Relaxed surfaces of TiNiZn2 (F-43m)

Miller indices refer to the conventional cell with roughly a = 5.9 Å. A slab's termination, or an adsorbate's site, needn't be the most stable one. Unless it was free, the lattice is the bulk crystal's, which may come from another functional.

A (110) slab (7 Ni, 7 Ti and 14 Zn atoms), relaxed in r2SCAN:
28
Lattice="4.203 0 0 0 5.944 0 0 0 27.3091" pbc="T T F"
Zn 2.102 4.42 7.161
Ti 0 0.054 7.347
Zn 0 2.916 7.415
Ni 2.102 1.494 7.554
Ti 2.102 3.01 9.399
Ni 0 4.533 9.386
Zn 0 1.455 9.499
Zn 2.102 5.909 9.474
Zn 0 2.982 11.525
Ni 2.102 1.493 11.553
Zn 2.102 4.444 11.562
Ti 0 5.929 11.573
Zn 2.102 0.005 13.655
Zn 0 1.505 13.655
Ti 2.102 2.97 13.655
Ni 0 4.433 13.655
Zn 2.102 4.444 15.747
Ti 0 5.929 15.736
Ni 2.102 1.493 15.756
Zn 0 2.982 15.784
Zn 0 1.455 17.81
Zn 2.102 5.909 17.835
Ti 2.102 3.01 17.91
Ni 0 4.533 17.923
Ni 2.102 1.494 19.756
Zn 0 2.916 19.894
Ti 0 0.054 19.962
Zn 2.102 4.42 20.148

A (331) slab (8 Ni, 8 Ti and 16 Zn atoms), relaxed in r2SCAN with the first 12 atoms held:
32
Lattice="4.203 0 0 2.1015 9.1603 0 0 0 25.2683" pbc="T T F"
Zn 4.203 3.857 10.759
Ni 2.102 2.411 11.1
Ti 4.203 0.964 11.441
Zn 4.203 8.678 11.782
Zn 2.102 7.232 12.123
Ni 4.203 5.785 12.464
Ti 2.102 4.339 12.805
Zn 4.203 2.893 13.146
Zn 2.102 1.446 13.486
Ni 0 0 13.827
Ti 4.203 7.714 14.168
Zn 2.102 6.268 14.509
Zn 4.203 7.123 7.196
Ti 2.102 8.79 7.634
Zn 2.102 6.112 8.079
Ni 4.203 4.823 8.532
Ti 2.102 3.41 8.737
Zn 4.203 1.954 8.926
Zn 2.102 0.526 9.334
Ni 2.102 8.214 9.819
Ti 4.203 6.82 9.916
Zn 2.102 5.333 10.471
Zn 4.203 4.763 14.798
Ni 2.102 3.442 15.147
Ti 4.203 1.722 15.499
Zn 2.102 8.077 16.209
Ni 4.203 6.604 16.382
Ti 2.102 5.322 16.876
Zn 4.203 9.04 17.039
Zn 4.203 3.802 17.227
Zn 2.102 2.395 17.392
Ni 4.203 1.105 17.608

A (311) slab (14 Ni, 14 Ti and 28 Zn atoms), relaxed in r2SCAN with the first 22 atoms held:
56
Lattice="7.2799 0 0 2.4266 8.0482 0 0 0 27.2453" pbc="T T F"
Ni 6.067 2.561 11.382
Ni 7.28 6.585 11.382
Zn 3.64 3.292 11.83
Zn 4.853 7.317 11.83
Zn 0 0 12.279
Zn 1.213 4.024 12.279
Ti 4.853 0.732 12.727
Ti 6.067 4.756 12.727
Ni 2.427 1.463 13.175
Ni 3.64 5.487 13.175
Zn 7.28 2.195 13.623
Zn 8.493 6.219 13.623
Zn 4.853 2.927 14.071
Zn 6.067 6.951 14.071
Ti 2.427 3.658 14.519
Ti 3.64 7.682 14.519
Ni 6.067 0.366 14.967
Ni 7.28 4.39 14.967
Zn 3.64 1.097 15.415
Zn 4.853 5.122 15.415
Zn 1.213 1.829 15.863
Zn 2.427 5.853 15.863
Ti 7.336 0.597 7.886
Ni 4.927 0.517 7.972
Zn 7.954 3.2 8.04
Ni 6.139 4.852 7.989
Zn 2.643 1.473 8.224
Zn 3.751 5.47 8.279
Zn 8.464 6.155 8.321
Ti 5.161 2.819 8.987
Ti 6.016 6.975 9.111
Ni 2.567 3.666 9.615
Ni 3.625 7.637 9.6
Zn 6.028 0.327 10.138
Zn 7.322 4.464 10.122
Zn 3.633 1.197 10.525
Zn 4.852 5.025 10.486
Ti 1.078 1.865 10.644
Ti 2.399 5.848 10.837
Ti 5.959 2.345 16.449
Ti 7.31 6.828 16.445
Ni 3.598 3.306 16.736
Ni 4.852 7.294 16.684
Zn 8.483 4.038 17.12
Zn 2.492 8.027 17.097
Zn 6.102 4.75 17.446
Ti 2.696 1.298 18.047
Ti 3.707 5.538 18.178
Ni 7.477 2.226 18.561
Ni 8.574 6.103 18.583
Zn 5.487 0.54 18.731
Zn 4.877 3.016 18.914
Zn 6.012 6.859 18.934
Zn 2.375 3.596 19.328
Zn 3.219 7.887 19.457
Ti 7.232 4.379 19.692

A (100) slab (10 Ni, 10 Ti and 20 Zn atoms), relaxed in r2SCAN with the first 20 atoms held:
40
Lattice="4.203 0 0 0 8.4061 0 0 0 29.56" pbc="T T F"
Zn 2.102 0 11.808
Ni 0 2.102 11.808
Zn 2.102 4.203 11.808
Ni 0 6.305 11.808
Ti 0 0 13.294
Zn 2.102 2.102 13.294
Ti 0 4.203 13.294
Zn 2.102 6.305 13.294
Ni 2.102 0 14.78
Zn 0 2.102 14.78
Ni 2.102 4.203 14.78
Zn 0 6.305 14.78
Zn 0 0 16.266
Ti 2.102 2.102 16.266
Zn 0 4.203 16.266
Ti 2.102 6.305 16.266
Zn 2.102 0 17.752
Ni 0 2.102 17.752
Zn 2.102 4.203 17.752
Ni 0 6.305 17.752
Zn 2.102 6.156 7.421
Ti 0 7.713 7.951
Zn 0 5.006 8.073
Zn 0 2.087 8.622
Ni 2.102 0.169 8.815
Ni 2.102 4.04 8.915
Ti 2.102 6.323 10.073
Ti 2.102 2.093 10.303
Zn 0 0.031 10.409
Zn 0 4.152 10.398
Zn 2.102 2.102 19.169
Zn 2.102 6.304 19.234
Ti 0 0.13 19.324
Ti 0 4.076 19.322
Ni 2.102 0.012 20.675
Ni 2.102 4.192 20.674
Zn 0 6.305 20.796
Ti 2.102 2.101 21.81
Zn 0 0.423 21.94
Zn 0 3.779 21.939

A (210) slab (16 Ni, 16 Ti and 32 Zn atoms), relaxed in r2SCAN:
64
Lattice="5.944 0 0 0 13.2912 0 0 0 25.333" pbc="T T F"
Zn 1.281 2.469 7.371
Ni 4.604 1.938 7.551
Zn 5.224 4.3 7.712
Zn 2.885 0.225 7.982
Zn 1.623 11.191 8.104
Ti 0.081 0.093 8.213
Zn 0.046 6.665 8.166
Ti 3.26 6.096 8.274
Ni 1.467 4.668 8.825
Ni 4.43 11.412 8.762
Ti 3.161 2.969 9.218
Zn 2.967 9.318 9.238
Ti 5.876 9.371 9.296
Zn 5.912 2.629 9.551
Zn 1.566 7.34 9.959
Ni 4.343 7.384 9.983
Ni 1.496 0.73 10.081
Zn 4.228 0.696 10.055
Ti 2.81 11.874 10.432
Ti 5.74 5.295 10.55
Zn 5.902 11.99 10.648
Zn 2.923 5.363 10.831
Zn 1.536 3.322 11.304
Ni 1.385 9.927 11.266
Zn 4.38 10.002 11.325
Ni 4.337 3.331 11.391
Ti 5.883 1.307 11.96
Ti 2.934 7.972 12.045
Zn 5.88 7.984 11.984
Zn 2.953 1.354 12.107
Zn 1.543 12.618 12.569
Ni 4.334 12.584 12.601
Ni 1.362 6.024 12.732
Zn 4.515 5.99 12.764
Zn 5.925 3.962 13.226
Zn 2.908 10.623 13.349
Ti 5.906 10.635 13.288
Ti 2.911 4.01 13.373
Ni 1.365 1.986 13.942
Zn 4.508 1.994 14.029
Zn 1.408 8.606 14.008
Ni 4.357 8.681 14.067
Zn 5.895 13.244 14.502
Zn 2.93 6.618 14.685
Ti 2.768 0.022 14.783
Ti 5.782 6.733 14.901
Zn 1.256 4.621 15.278
Ni 4.468 4.587 15.252
Ni 1.371 11.224 15.35
Zn 4.538 11.268 15.374
Zn 2.94 2.688 15.782
Ti 2.904 9.236 16.037
Ti 0.189 2.347 16.115
Zn 5.939 9.289 16.094
Ni 4.439 0.648 16.508
Ni 1.458 7.196 16.571
Ti 3.053 5.223 17.12
Ti 0.288 12.511 17.059
Zn 4.595 7.417 17.229
Zn 3.018 11.942 17.167
Zn 5.857 5.092 17.351
Zn 2.252 1.017 17.621
Ni 1.632 3.378 17.782
Zn 4.253 2.847 17.962

A (211) slab (9 Ni, 9 Ti and 18 Zn atoms), relaxed in r2SCAN with the first 12 atoms held:
36
Lattice="4.203 0 0 0 10.2953 0 0 0 24.4065" pbc="T T F"
Ti 2.102 0 10.99
Zn 2.102 2.574 10.99
Zn 2.102 5.148 10.99
Ni 2.102 7.721 10.99
Zn 0 1.716 12.203
Ni 0 4.29 12.203
Ti 0 6.864 12.203
Zn 0 9.437 12.203
Ni 2.102 0.858 13.417
Ti 2.102 3.432 13.417
Zn 2.102 6.006 13.417
Zn 2.102 8.579 13.417
Zn 0 2.678 7.29
Zn 0 5.186 7.453
Ti 0 0.023 7.622
Ni 0 7.681 7.699
Ti 2.102 6.617 8.373
Zn 2.102 1.581 8.499
Zn 2.102 9.156 8.457
Ni 2.102 4.132 8.559
Ti 0 3.458 9.743
Ni 0 0.916 9.84
Zn 0 6.093 9.837
Zn 0 8.649 9.878
Zn 0 2.354 14.521
Ni 0 7.615 14.51
Zn 0 5.042 14.591
Ti 0 10.075 14.73
Ti 2.102 7.155 15.819
Zn 2.102 1.956 15.929
Ni 2.102 4.587 16.049
Ni 0 0.874 16.732
Zn 2.102 9.875 16.786
Ti 0 3.445 16.852
Zn 0 6.017 16.931
Zn 0 8.536 16.959
